Relaxed structures from a DFT study of these cases:
- a 2-atom Ti cluster on α-cristobalite SiO2(101) with 4.9 single silanols per nm²
- a single Ti adatom on α-cristobalite SiO2(101) with 4.9 single silanols per nm²
- a 3-atom Ti cluster on α-cristobalite SiO2(101) with 4.9 single silanols per nm²
- a 4-atom Ti cluster on α-cristobalite SiO2(101) with 4.9 single silanols per nm²
- a 5-atom Ti cluster on α-cristobalite SiO2(101) with 4.9 single silanols per nm²
- a 6-atom Ti cluster on α-cristobalite SiO2(101) with 4.9 single silanols per nm²

They can include metastable forms and reference structures, such as a clean host or a free molecule. Learned potentials proposed many of the starting structures, and made any amorphous part.

A slab (H16O64Si32Ti4, net moment 4 μB), relaxed in r2SCAN+rVV10 with the first 40 atoms held:
116
Lattice="12.8567 0 0 -2.0524 12.6918 0 0 0 26.8" pbc="T T F"
H 7.08 2.814 2
H 3.353 5.987 2
H -0.375 9.16 2
H 8.755 12.333 2
H 1.73 0.184 2.474
H 10.859 3.357 2.474
H 7.132 6.53 2.474
H 3.405 9.703 2.474
O 5.86 1.102 3.332
O 2.133 4.275 3.332
O 11.262 7.448 3.332
O 7.535 10.621 3.332
Si 6.589 2.542 3.355
Si 2.862 5.715 3.355
Si -0.866 8.888 3.355
Si 8.264 12.061 3.355
Si 2.254 0.294 3.843
O 9.267 0.518 3.774
Si 11.383 3.467 3.843
O 5.539 3.691 3.774
Si 7.656 6.64 3.843
O 1.812 6.864 3.774
Si 3.929 9.813 3.843
O 10.941 10.037 3.774
O 0 2.816 3.898
O 9.129 5.989 3.898
O 5.402 9.162 3.898
O 1.675 12.335 3.898
Si 5.232 0.017 4.345
O 2.383 1.84 4.29
Si 1.505 3.19 4.345
O 11.512 5.013 4.29
Si 10.634 6.363 4.345
O 7.785 8.186 4.29
Si 6.907 9.536 4.345
O 4.058 11.359 4.29
O 7.806 2.578 4.414
O 4.078 5.75 4.414
O 0.351 8.923 4.414
O 9.48 12.096 4.414
Si 1.644 8.061 4.829
Si 10.779 11.244 4.84
Si 9.103 1.718 4.859
O 10.409 2.668 4.865
Si 5.373 4.894 4.851
O 6.682 5.842 4.864
O 2.948 9.019 4.866
O -0.768 12.188 4.866
O 5.246 0.614 5.843
O 1.486 3.849 5.826
O 10.747 6.973 5.834
O 6.998 10.158 5.84
O 5.145 4.339 6.348
O 1.397 7.393 6.267
O 10.571 10.682 6.34
O 8.905 1.147 6.361
O 5.721 8.386 7.243
O 0.347 2.047 7.299
Si 0.981 3.547 7.334
O 9.531 5.173 7.292
Si 10.211 6.634 7.312
Si 6.438 9.823 7.314
Si 4.766 0.378 7.359
O 2.024 11.619 7.511
O 9.08 7.76 7.642
O 3.571 6.914 7.724
Si 2.075 7.518 7.714
O 5.396 10.973 7.74
O 3.715 1.522 7.765
O 7.273 3.861 7.793
Si 5.792 4.484 7.826
O -0.156 10.198 7.833
Si -1.647 10.806 7.815
O 11.005 0.687 7.911
Si 9.5 1.267 7.867
O -0.092 4.608 7.887
O 2.228 9.092 8.08
O 6.042 0.46 8.344
Si 12.514 1.03 8.346
O 2.252 3.592 8.333
Si 8.754 4.197 8.335
O 5.915 6.017 8.321
Si 5.019 7.36 8.28
Si 1.354 10.41 8.326
O 9.559 2.792 8.381
O 11.377 6.774 8.445
O 7.635 9.791 8.427
O -1.577 12.322 8.352
Si 8.969 8.942 8.725
Si 3.528 2.745 8.811
O 1.188 6.684 8.758
O 10.287 9.879 8.779
Si 5.195 12.18 8.801
O 8.595 0.373 8.868
O 4.858 3.659 8.859
Si -0.311 5.686 9.145
O 4.97 8.116 9.718
O 12.49 1.713 9.83
O 8.632 4.909 9.789
H 11.517 3.629 9.944
O 11.29 4.571 10.049
O 1.362 10.747 9.963
H 9.514 4.899 10.21
O 9.103 8.269 10.227
O 4.733 11.564 10.235
H 0.478 1.834 10.28
O 3.183 2.173 10.293
H 4.181 8.024 10.284
H 2.244 10.996 10.294
H 8.617 7.452 10.404
Ti 11.459 7.936 10.457
H 5.103 10.709 10.481
Ti 1.167 6.921 10.797
H 3.875 2.17 10.957
Ti 0.46 9.26 11.336
Ti -0.765 5.716 11.574

A slab (H16O64Si32Ti4, net moment 2 μB), relaxed in r2SCAN+rVV10 with the first 40 atoms held:
116
Lattice="12.8567 0 0 -2.0524 12.6918 0 0 0 26.8" pbc="T T F"
H 7.08 2.814 2
H 3.353 5.987 2
H -0.375 9.16 2
H 8.755 12.333 2
H 1.73 0.184 2.474
H 10.859 3.357 2.474
H 7.132 6.53 2.474
H 3.405 9.703 2.474
O 5.86 1.102 3.332
O 2.133 4.275 3.332
O 11.262 7.448 3.332
O 7.535 10.621 3.332
Si 6.589 2.542 3.355
Si 2.862 5.715 3.355
Si -0.866 8.888 3.355
Si 8.264 12.061 3.355
Si 2.254 0.294 3.843
O 9.267 0.518 3.774
Si 11.383 3.467 3.843
O 5.539 3.691 3.774
Si 7.656 6.64 3.843
O 1.812 6.864 3.774
Si 3.929 9.813 3.843
O 10.941 10.037 3.774
O 0 2.816 3.898
O 9.129 5.989 3.898
O 5.402 9.162 3.898
O 1.675 12.335 3.898
Si 5.232 0.017 4.345
O 2.383 1.84 4.29
Si 1.505 3.19 4.345
O 11.512 5.013 4.29
Si 10.634 6.363 4.345
O 7.785 8.186 4.29
Si 6.907 9.536 4.345
O 4.058 11.359 4.29
O 7.806 2.578 4.414
O 4.078 5.75 4.414
O 0.351 8.923 4.414
O 9.48 12.096 4.414
Si 5.373 4.901 4.801
Si 9.104 1.718 4.853
O 10.402 2.684 4.866
O 6.676 5.853 4.862
Si 1.659 8.064 4.852
O 2.955 9.026 4.866
Si 10.782 11.238 4.859
O -0.774 12.194 4.863
O 5.187 0.7 5.819
O 1.567 3.855 5.815
O 6.919 10.145 5.839
O 10.632 6.919 5.859
O 5.107 4.252 6.235
O 8.955 1.104 6.339
O 1.578 7.465 6.364
O 10.643 10.647 6.362
O 7.551 3.848 7.252
Si 4.82 0.414 7.376
O 0.544 2.081 7.402
Si 1.215 3.541 7.359
Si 10.296 6.742 7.422
Si 6.493 9.863 7.366
O 2.163 11.594 7.389
Si 6.03 4.331 7.532
O 5.858 8.386 7.489
O 11.161 0.673 7.76
Si 9.65 1.221 7.8
O 9.679 5.306 7.8
Si 2.238 7.616 7.834
O 9.24 7.882 7.835
Si -1.538 10.813 7.833
O 5.402 10.937 7.847
O 0.123 4.635 7.865
O -0.048 10.188 7.861
O 6.15 5.879 8.014
O 3.721 6.952 7.994
O 3.773 1.422 8.058
O 6.201 0.5 8.215
O 9.713 2.761 8.288
O 2.558 3.704 8.273
Si 8.781 4.064 8.272
O 11.666 6.913 8.265
O 2.301 9.145 8.303
O 7.791 10.004 8.312
O -1.413 12.348 8.28
Si 12.629 1.023 8.355
Si 5.285 7.176 8.382
Si 1.449 10.53 8.365
O 5.345 3.365 8.601
O 8.753 0.357 8.832
Si -0.078 5.903 8.847
Si 9.036 9.133 8.838
Si 5.3 12.238 8.799
O 1.376 6.679 8.861
O 10.387 10.007 8.891
Si 3.668 2.672 9.175
O 8.046 4.282 9.739
O 12.467 1.574 9.86
Ti 2.907 5.186 9.888
O 1.39 11.09 9.891
O 5.468 7.553 9.995
H 0.47 1.831 10.242
O 2.346 1.859 10.23
H 6.347 7.898 10.239
H 2.543 0.91 10.289
O 8.574 8.61 10.313
O 4.904 11.698 10.283
O -0.496 5.516 10.353
H 2.231 11.144 10.356
Ti 5.466 3.905 10.541
H 8.533 4.69 10.462
H 0.215 5.132 10.906
H 9.242 8.321 10.938
H 4.887 12.348 10.99
Ti 4.508 6.104 11.455
Ti 3.304 3.251 11.568

A slab (H16O64Si32Ti4, net moment 4 μB), relaxed in r2SCAN+rVV10 with the first 40 atoms held:
116
Lattice="12.8567 0 0 -2.0524 12.6918 0 0 0 26.8" pbc="T T F"
H 7.08 2.814 2
H 3.353 5.987 2
H -0.375 9.16 2
H 8.755 12.333 2
H 1.73 0.184 2.474
H 10.859 3.357 2.474
H 7.132 6.53 2.474
H 3.405 9.703 2.474
O 5.86 1.102 3.332
O 2.133 4.275 3.332
O 11.262 7.448 3.332
O 7.535 10.621 3.332
Si 6.589 2.542 3.355
Si 2.862 5.715 3.355
Si -0.866 8.888 3.355
Si 8.264 12.061 3.355
Si 2.254 0.294 3.843
O 9.267 0.518 3.774
Si 11.383 3.467 3.843
O 5.539 3.691 3.774
Si 7.656 6.64 3.843
O 1.812 6.864 3.774
Si 3.929 9.813 3.843
O 10.941 10.037 3.774
O 0 2.816 3.898
O 9.129 5.989 3.898
O 5.402 9.162 3.898
O 1.675 12.335 3.898
Si 5.232 0.017 4.345
O 2.383 1.84 4.29
Si 1.505 3.19 4.345
O 11.512 5.013 4.29
Si 10.634 6.363 4.345
O 7.785 8.186 4.29
Si 6.907 9.536 4.345
O 4.058 11.359 4.29
O 7.806 2.578 4.414
O 4.078 5.75 4.414
O 0.351 8.923 4.414
O 9.48 12.096 4.414
Si 5.376 4.893 4.838
Si 1.654 8.068 4.847
Si 9.097 1.717 4.85
O 10.407 2.668 4.869
O 6.683 5.844 4.864
O 2.955 9.022 4.866
Si 10.777 11.238 4.855
O -0.773 12.187 4.866
O 5.205 0.674 5.827
O 1.595 3.786 5.842
O 6.973 10.196 5.812
O 10.677 6.951 5.854
O 8.831 1.144 6.336
O 5.146 4.302 6.313
O 1.483 7.491 6.349
O 10.57 10.661 6.352
O 0.21 2.051 7.241
O 5.611 8.43 7.162
Si 4.634 0.434 7.323
Si 0.966 3.479 7.292
O 9.31 5.233 7.31
Si 10.073 6.656 7.317
Si 6.338 9.872 7.252
O 1.834 11.672 7.287
O -0.116 4.673 7.565
O 5.271 11.011 7.634
O 9.046 7.834 7.704
Si 9.405 1.246 7.844
O 3.66 1.602 7.827
Si 5.704 4.478 7.81
O 10.894 0.643 7.863
O 7.167 3.791 7.932
Si 2.042 7.671 7.857
Si 11.09 10.817 7.879
O 3.524 7.076 8.049
O -0.277 10.215 8.024
O 5.921 6.041 8.206
Si 12.384 1.049 8.325
O 9.515 2.787 8.336
Si 8.677 4.164 8.345
Si 5.08 7.414 8.313
O 2.092 9.221 8.294
O -1.687 12.356 8.347
O 5.877 0.392 8.359
O 11.264 6.648 8.431
O 7.511 9.885 8.365
Si 1.252 10.603 8.351
O 2.056 3.56 8.492
Si -0.24 5.815 8.692
O 8.451 0.4 8.837
O 4.676 3.795 8.831
O 1.052 6.782 8.802
Si 8.805 9.017 8.782
O 10.102 9.973 8.845
Si 5.074 12.16 8.761
Si 3.303 2.553 9.164
H 2.401 0.362 9.777
O 12.295 1.783 9.775
O 8.792 4.87 9.818
O 5.286 8.121 9.767
O 1.321 11.265 9.844
O 2.156 1.292 9.922
H 6.182 8.087 10.132
H 0.309 1.767 10.213
O -0.186 5.07 10.168
O 8.411 8.372 10.226
H 2.207 11.4 10.21
O 4.697 11.467 10.183
H 12.154 4.257 10.27
H 4.988 10.558 10.318
H 8.874 7.573 10.493
H 8.711 4.292 10.582
Ti 2.032 4.578 10.628
Ti 4.564 3.946 10.888
Ti 2.84 2.276 11.632
Ti 2.993 4.506 12.867

A slab (H16O64Si32Ti4, net moment 4 μB), relaxed in r2SCAN+rVV10 with the first 40 atoms held:
116
Lattice="12.8567 0 0 -2.0524 12.6918 0 0 0 26.8" pbc="T T F"
H 7.08 2.814 2
H 3.353 5.987 2
H -0.375 9.16 2
H 8.755 12.333 2
H 1.73 0.184 2.474
H 10.859 3.357 2.474
H 7.132 6.53 2.474
H 3.405 9.703 2.474
O 5.86 1.102 3.332
O 2.133 4.275 3.332
O 11.262 7.448 3.332
O 7.535 10.621 3.332
Si 6.589 2.542 3.355
Si 2.862 5.715 3.355
Si -0.866 8.888 3.355
Si 8.264 12.061 3.355
Si 2.254 0.294 3.843
O 9.267 0.518 3.774
Si 11.383 3.467 3.843
O 5.539 3.691 3.774
Si 7.656 6.64 3.843
O 1.812 6.864 3.774
Si 3.929 9.813 3.843
O 10.941 10.037 3.774
O 0 2.816 3.898
O 9.129 5.989 3.898
O 5.402 9.162 3.898
O 1.675 12.335 3.898
Si 5.232 0.017 4.345
O 2.383 1.84 4.29
Si 1.505 3.19 4.345
O 11.512 5.013 4.29
Si 10.634 6.363 4.345
O 7.785 8.186 4.29
Si 6.907 9.536 4.345
O 4.058 11.359 4.29
O 7.806 2.578 4.414
O 4.078 5.75 4.414
O 0.351 8.923 4.414
O 9.48 12.096 4.414
Si 5.372 4.887 4.848
Si 1.656 8.065 4.845
Si 9.106 1.721 4.85
O 10.405 2.678 4.864
O 6.678 5.844 4.863
O 2.952 9.026 4.862
Si 10.781 11.24 4.855
O -0.775 12.193 4.863
O 5.17 0.685 5.827
O 1.574 3.842 5.807
O 10.637 6.962 5.849
O 6.963 10.169 5.825
O 5.153 4.278 6.323
O 1.504 7.465 6.335
O 8.921 1.154 6.354
O 10.596 10.676 6.359
O 0.047 2.25 7.234
Si 0.884 3.646 7.24
Si 4.535 0.523 7.311
O 9.092 5.398 7.324
Si 9.956 6.767 7.295
O 5.426 8.595 7.263
Si 6.273 9.97 7.26
O 1.673 11.806 7.326
O -0.156 4.89 7.45
O 5.291 11.207 7.549
O 9.009 8.031 7.614
O 3.637 1.76 7.81
Si 5.599 4.567 7.845
Si 9.405 1.387 7.882
Si 1.962 7.739 7.863
Si 11.075 10.92 7.89
O 10.883 0.811 8.133
O 7.035 3.857 8.117
O 5.852 6.152 8.075
O 2.075 9.318 8.15
O 3.418 7.11 8.192
O -0.328 10.282 8.157
O -1.663 12.491 8.236
O 9.457 2.958 8.26
Si 4.983 7.481 8.349
O 5.787 0.439 8.356
Si 12.436 1.188 8.366
O 1.968 3.707 8.416
Si 8.564 4.295 8.38
O 11.102 6.718 8.448
O 7.407 9.97 8.413
Si 1.221 10.673 8.397
Si -0.349 5.947 8.653
Si 5.056 12.292 8.718
O 8.376 0.592 8.847
O 0.863 6.994 8.793
Si 8.757 9.149 8.76
O 10.005 10.166 8.849
O 4.481 4.068 8.887
Si 3.409 2.72 9.186
O -0.17 1.859 9.841
H 5.099 1.143 9.904
O 8.785 4.974 9.857
O 5.248 7.994 9.873
O 1.45 11.199 9.912
O -0.415 5.076 10.063
O 4.686 11.592 10.141
H 6.174 8.039 10.15
O 8.41 8.431 10.183
H 2.354 11.177 10.246
H 0.649 1.531 10.323
O 4.612 1.891 10.27
H 11.562 4.77 10.315
H 8.943 7.674 10.442
Ti 1.385 3.69 10.456
H 5.261 10.909 10.495
H 8.364 4.531 10.599
Ti 3.649 4.901 10.87
Ti 3.236 2.434 11.679
Ti 2.265 4.526 12.765

A slab (H16O64Si32Ti4, net moment 4 μB), relaxed in r2SCAN+rVV10 with the first 40 atoms held:
116
Lattice="12.8567 0 0 -2.0524 12.6918 0 0 0 26.8" pbc="T T F"
H 7.08 2.814 2
H 3.353 5.987 2
H -0.375 9.16 2
H 8.755 12.333 2
H 1.73 0.184 2.474
H 10.859 3.357 2.474
H 7.132 6.53 2.474
H 3.405 9.703 2.474
O 5.86 1.102 3.332
O 2.133 4.275 3.332
O 11.262 7.448 3.332
O 7.535 10.621 3.332
Si 6.589 2.542 3.355
Si 2.862 5.715 3.355
Si -0.866 8.888 3.355
Si 8.264 12.061 3.355
Si 2.254 0.294 3.843
O 9.267 0.518 3.774
Si 11.383 3.467 3.843
O 5.539 3.691 3.774
Si 7.656 6.64 3.843
O 1.812 6.864 3.774
Si 3.929 9.813 3.843
O 10.941 10.037 3.774
O 0 2.816 3.898
O 9.129 5.989 3.898
O 5.402 9.162 3.898
O 1.675 12.335 3.898
Si 5.232 0.017 4.345
O 2.383 1.84 4.29
Si 1.505 3.19 4.345
O 11.512 5.013 4.29
Si 10.634 6.363 4.345
O 7.785 8.186 4.29
Si 6.907 9.536 4.345
O 4.058 11.359 4.29
O 7.806 2.578 4.414
O 4.078 5.75 4.414
O 0.351 8.923 4.414
O 9.48 12.096 4.414
Si 1.644 8.06 4.83
Si 10.779 11.243 4.84
Si 9.103 1.718 4.859
O 10.41 2.668 4.867
Si 5.373 4.893 4.853
O 6.683 5.842 4.865
O 2.948 9.019 4.867
O -0.768 12.189 4.868
O 5.233 0.616 5.845
O 1.486 3.858 5.82
O 10.754 6.971 5.836
O 7.004 10.156 5.84
O 1.395 7.395 6.269
O 10.572 10.678 6.339
O 8.904 1.147 6.361
O 5.147 4.339 6.351
O 5.73 8.378 7.24
O 0.389 2.043 7.306
Si 1.002 3.552 7.333
O 9.54 5.166 7.288
Si 10.22 6.627 7.314
Si 6.446 9.817 7.314
Si 4.778 0.369 7.37
O 2.046 11.604 7.52
O 9.09 7.753 7.646
O 3.575 6.91 7.716
Si 2.078 7.512 7.715
O 5.403 10.964 7.743
O 3.713 1.491 7.808
O 7.278 3.864 7.793
Si 5.794 4.483 7.831
O -0.149 10.192 7.825
Si -1.641 10.799 7.813
O 11.022 0.701 7.885
Si 9.511 1.265 7.862
O -0.086 4.597 7.887
O 2.228 9.081 8.096
O 6.068 0.46 8.332
Si 12.53 1.027 8.338
O 2.292 3.628 8.305
Si 8.76 4.195 8.334
O 5.916 6.015 8.33
Si 5.021 7.359 8.278
Si 1.358 10.404 8.331
O -1.569 12.316 8.349
O 9.56 2.789 8.385
O 7.644 9.782 8.428
O 11.385 6.762 8.453
Si 8.979 8.937 8.729
Si 3.533 2.741 8.815
O 1.195 6.671 8.759
O 10.294 9.877 8.781
Si 5.212 12.175 8.802
O 8.621 0.358 8.864
O 4.863 3.656 8.864
Si -0.3 5.675 9.144
O 4.965 8.12 9.714
O 12.494 1.703 9.826
O 8.642 4.914 9.785
H 11.531 3.609 9.94
O 1.344 10.747 9.967
O 11.306 4.551 10.053
H 9.52 4.896 10.215
O 9.111 8.26 10.231
O 4.753 11.563 10.238
H 0.483 1.797 10.279
O 3.202 2.119 10.284
H 4.169 8.038 10.275
H 2.201 11.071 10.301
H 8.617 7.446 10.401
Ti 11.466 7.906 10.478
H 5.098 10.694 10.467
Ti 1.184 6.905 10.797
H 3.259 2.715 11.035
Ti 0.475 9.24 11.33
Ti -0.741 5.671 11.575

A slab (H16O64Si32Ti4, net moment 2 μB), relaxed in r2SCAN+rVV10 with the first 40 atoms held:
116
Lattice="12.8567 0 0 -2.0524 12.6918 0 0 0 26.8" pbc="T T F"
H 7.08 2.814 2
H 3.353 5.987 2
H -0.375 9.16 2
H 8.755 12.333 2
H 1.73 0.184 2.474
H 10.859 3.357 2.474
H 7.132 6.53 2.474
H 3.405 9.703 2.474
O 5.86 1.102 3.332
O 2.133 4.275 3.332
O 11.262 7.448 3.332
O 7.535 10.621 3.332
Si 6.589 2.542 3.355
Si 2.862 5.715 3.355
Si -0.866 8.888 3.355
Si 8.264 12.061 3.355
Si 2.254 0.294 3.843
O 9.267 0.518 3.774
Si 11.383 3.467 3.843
O 5.539 3.691 3.774
Si 7.656 6.64 3.843
O 1.812 6.864 3.774
Si 3.929 9.813 3.843
O 10.941 10.037 3.774
O 0 2.816 3.898
O 9.129 5.989 3.898
O 5.402 9.162 3.898
O 1.675 12.335 3.898
Si 5.232 0.017 4.345
O 2.383 1.84 4.29
Si 1.505 3.19 4.345
O 11.512 5.013 4.29
Si 10.634 6.363 4.345
O 7.785 8.186 4.29
Si 6.907 9.536 4.345
O 4.058 11.359 4.29
O 7.806 2.578 4.414
O 4.078 5.75 4.414
O 0.351 8.923 4.414
O 9.48 12.096 4.414
Si 5.373 4.9 4.802
Si 9.104 1.718 4.852
O 10.402 2.684 4.867
O 6.675 5.852 4.863
Si 1.659 8.064 4.853
O 2.955 9.026 4.866
Si 10.782 11.238 4.859
O -0.774 12.194 4.864
O 5.191 0.7 5.818
O 1.566 3.855 5.815
O 6.918 10.142 5.841
O 10.633 6.929 5.855
O 5.11 4.251 6.237
O 8.952 1.102 6.337
O 1.575 7.467 6.366
O 10.644 10.647 6.362
O 7.549 3.848 7.262
Si 4.815 0.411 7.373
O 0.535 2.081 7.399
Si 1.209 3.539 7.357
Si 10.297 6.748 7.417
Si 6.492 9.865 7.369
O 2.159 11.59 7.376
Si 6.028 4.333 7.539
O 5.856 8.39 7.502
O 11.157 0.665 7.76
Si 9.648 1.222 7.798
O 9.687 5.306 7.783
Si 2.234 7.618 7.837
O 9.238 7.883 7.837
Si -1.54 10.813 7.835
O 5.402 10.942 7.847
O 0.12 4.636 7.865
O -0.05 10.188 7.868
O 6.145 5.881 8.023
O 3.717 6.955 7.994
O 3.765 1.418 8.051
O 6.191 0.496 8.221
O 9.723 2.764 8.277
O 2.55 3.696 8.276
Si 8.79 4.068 8.268
O 11.667 6.92 8.258
O 2.298 9.146 8.31
O 7.79 10.009 8.315
O -1.414 12.349 8.281
Si 12.624 1.02 8.354
Si 5.28 7.177 8.39
Si 1.449 10.534 8.363
O 5.348 3.365 8.61
O 8.746 0.368 8.833
Si -0.083 5.905 8.844
Si 9.033 9.135 8.839
Si 5.297 12.242 8.801
O 1.373 6.679 8.865
O 10.385 10.008 8.892
Si 3.66 2.663 9.174
O 8.074 4.292 9.74
O 12.461 1.575 9.858
Ti 2.891 5.183 9.886
O 1.399 11.108 9.885
O 5.459 7.551 10.005
H 0.465 1.825 10.241
O 2.345 1.845 10.216
H 6.332 7.911 10.248
H 2.546 0.897 10.273
O -0.514 5.519 10.347
O 8.572 8.613 10.314
H 2.244 11.161 10.346
O 4.907 11.698 10.286
H 8.59 4.651 10.468
Ti 5.456 3.887 10.553
H 0.185 5.114 10.9
H 9.238 8.296 10.927
H 4.894 12.347 10.994
Ti 4.492 6.107 11.459
Ti 3.292 3.241 11.568

A slab (H16O64Si32Ti4, net moment 4 μB), relaxed in r2SCAN+rVV10 with the first 40 atoms held:
116
Lattice="12.8567 0 0 -2.0524 12.6918 0 0 0 26.8" pbc="T T F"
H 7.08 2.814 2
H 3.353 5.987 2
H -0.375 9.16 2
H 8.755 12.333 2
H 1.73 0.184 2.474
H 10.859 3.357 2.474
H 7.132 6.53 2.474
H 3.405 9.703 2.474
O 5.86 1.102 3.332
O 2.133 4.275 3.332
O 11.262 7.448 3.332
O 7.535 10.621 3.332
Si 6.589 2.542 3.355
Si 2.862 5.715 3.355
Si -0.866 8.888 3.355
Si 8.264 12.061 3.355
Si 2.254 0.294 3.843
O 9.267 0.518 3.774
Si 11.383 3.467 3.843
O 5.539 3.691 3.774
Si 7.656 6.64 3.843
O 1.812 6.864 3.774
Si 3.929 9.813 3.843
O 10.941 10.037 3.774
O 0 2.816 3.898
O 9.129 5.989 3.898
O 5.402 9.162 3.898
O 1.675 12.335 3.898
Si 5.232 0.017 4.345
O 2.383 1.84 4.29
Si 1.505 3.19 4.345
O 11.512 5.013 4.29
Si 10.634 6.363 4.345
O 7.785 8.186 4.29
Si 6.907 9.536 4.345
O 4.058 11.359 4.29
O 7.806 2.578 4.414
O 4.078 5.75 4.414
O 0.351 8.923 4.414
O 9.48 12.096 4.414
Si 9.102 1.721 4.85
Si 1.656 8.068 4.846
O 10.41 2.671 4.867
Si 5.372 4.887 4.856
O 6.68 5.842 4.862
O 2.954 9.025 4.862
Si 10.78 11.239 4.853
O -0.776 12.194 4.866
O 5.164 0.702 5.807
O 1.587 3.826 5.816
O 6.961 10.174 5.823
O 10.675 6.948 5.853
O 5.141 4.312 6.344
O 1.495 7.492 6.344
O 8.886 1.161 6.352
O 10.589 10.671 6.357
O 5.555 8.464 7.228
Si 4.593 0.502 7.309
O 0.134 2.192 7.283
Si 0.943 3.606 7.261
O 9.193 5.3 7.284
Si 10.026 6.688 7.305
Si 6.316 9.89 7.267
O 1.801 11.746 7.341
O -0.116 4.814 7.519
O 9.037 7.917 7.643
O 5.276 11.065 7.62
O 3.601 1.668 7.793
Si 9.409 1.321 7.872
Si 5.63 4.484 7.877
Si 1.996 7.737 7.863
Si 11.1 10.846 7.884
O 10.903 0.73 8.004
O 7.105 3.818 8.027
O 3.455 7.099 8.127
O -0.28 10.241 8.082
O 5.84 6.055 8.237
O 2.114 9.298 8.227
O 5.908 0.494 8.261
Si 12.432 1.098 8.326
O 9.488 2.87 8.34
O -1.659 12.41 8.298
O 2.041 3.673 8.436
Si 8.622 4.236 8.363
Si 5.015 7.431 8.359
O 7.482 9.915 8.389
Si 1.25 10.657 8.402
O 11.174 6.659 8.456
Si -0.276 5.901 8.703
Si 5.064 12.235 8.714
O 8.44 0.47 8.847
O 0.922 6.975 8.806
Si 8.798 9.056 8.766
O 10.069 10.052 8.849
O 4.608 3.812 8.905
Si 3.421 2.643 9.156
O -0.28 1.79 9.826
O 8.769 4.964 9.822
O 5.231 8.099 9.836
O 1.354 11.224 9.918
O -0.278 5.026 10.097
H 6.147 8.12 10.146
O 4.648 11.587 10.149
H 5.459 1.808 10.215
O 8.446 8.347 10.192
H 2.195 11.628 10.167
O 4.521 1.606 10.292
H 8.813 7.468 10.335
H 4.878 10.664 10.299
Ti 1.254 3.31 10.379
H 0.088 1.245 10.557
H 9.056 4.415 10.554
H 0.261 5.332 10.881
Ti 3.059 2.022 11.603
Ti 3.129 4.533 11.689
Ti 1.484 3.556 12.986

A slab (H16O64Si32Ti4, net moment 2 μB), relaxed in r2SCAN+rVV10 with the first 40 atoms held:
116
Lattice="12.8567 0 0 -2.0524 12.6918 0 0 0 26.8" pbc="T T F"
H 7.08 2.814 2
H 3.353 5.987 2
H -0.375 9.16 2
H 8.755 12.333 2
H 1.73 0.184 2.474
H 10.859 3.357 2.474
H 7.132 6.53 2.474
H 3.405 9.703 2.474
O 5.86 1.102 3.332
O 2.133 4.275 3.332
O 11.262 7.448 3.332
O 7.535 10.621 3.332
Si 6.589 2.542 3.355
Si 2.862 5.715 3.355
Si -0.866 8.888 3.355
Si 8.264 12.061 3.355
Si 2.254 0.294 3.843
O 9.267 0.518 3.774
Si 11.383 3.467 3.843
O 5.539 3.691 3.774
Si 7.656 6.64 3.843
O 1.812 6.864 3.774
Si 3.929 9.813 3.843
O 10.941 10.037 3.774
O 0 2.816 3.898
O 9.129 5.989 3.898
O 5.402 9.162 3.898
O 1.675 12.335 3.898
Si 5.232 0.017 4.345
O 2.383 1.84 4.29
Si 1.505 3.19 4.345
O 11.512 5.013 4.29
Si 10.634 6.363 4.345
O 7.785 8.186 4.29
Si 6.907 9.536 4.345
O 4.058 11.359 4.29
O 7.806 2.578 4.414
O 4.078 5.75 4.414
O 0.351 8.923 4.414
O 9.48 12.096 4.414
Si 1.646 8.068 4.839
Si 9.103 1.718 4.851
O 10.408 2.672 4.866
Si 5.375 4.891 4.852
O 6.682 5.843 4.865
O 2.953 9.017 4.87
Si 10.785 11.238 4.859
O -0.773 12.197 4.863
O 5.262 0.644 5.825
O 1.565 3.827 5.823
O 10.638 6.974 5.845
O 6.927 10.199 5.814
O 8.901 1.135 6.343
O 5.168 4.312 6.344
O 1.383 7.501 6.326
O 10.669 10.666 6.372
O 0.213 2.074 7.225
O 5.669 8.403 7.218
Si 4.696 0.367 7.302
Si 0.963 3.507 7.279
Si 10.101 6.697 7.345
Si 6.353 9.87 7.286
O 1.902 11.609 7.325
O 9.374 5.252 7.362
O 3.636 1.517 7.682
O -0.096 4.659 7.667
O 5.269 10.993 7.716
O 3.517 6.94 7.761
Si 2.039 7.565 7.795
O 9.061 7.848 7.782
Si 9.47 1.263 7.852
O 7.213 3.804 7.947
Si 5.737 4.451 7.853
Si -1.674 10.828 7.904
O 10.961 0.654 7.952
O -0.182 10.219 8.132
Si 12.476 1.055 8.341
O 9.573 2.806 8.326
O 5.861 5.997 8.31
Si 4.998 7.367 8.28
O 2.206 9.114 8.301
O 7.579 9.943 8.331
O -1.574 12.38 8.346
O 5.907 0.415 8.356
O 2.138 3.536 8.385
Si 8.724 4.183 8.381
O 11.344 6.744 8.382
Si 1.379 10.511 8.384
O 8.498 0.429 8.834
Si 3.447 2.68 8.799
O 4.749 3.634 8.839
Si -0.241 5.828 8.771
O 1.081 6.764 8.813
Si 8.85 9.067 8.824
Si 5.115 12.194 8.815
O 10.162 10.02 8.853
O 4.922 8.075 9.714
O -0.21 1.714 9.82
O 8.815 4.861 9.852
O 1.838 10.942 9.906
H 12.326 2.612 9.969
O -0.453 5.051 10.183
O 3.228 2.004 10.258
O 8.526 8.457 10.292
O 4.803 11.585 10.26
H 1.726 11.835 10.251
Ti 3.848 9.682 10.463
H 2.313 1.957 10.556
H 8.378 4.44 10.594
H -0.831 5.534 10.921
H 8.319 9.112 11.005
Ti 5.964 8.512 11.431
Ti 5.748 10.88 11.873
H 7.313 9.801 12.023
Ti 4.182 9.27 12.934
H 5.5 7.89 13.113
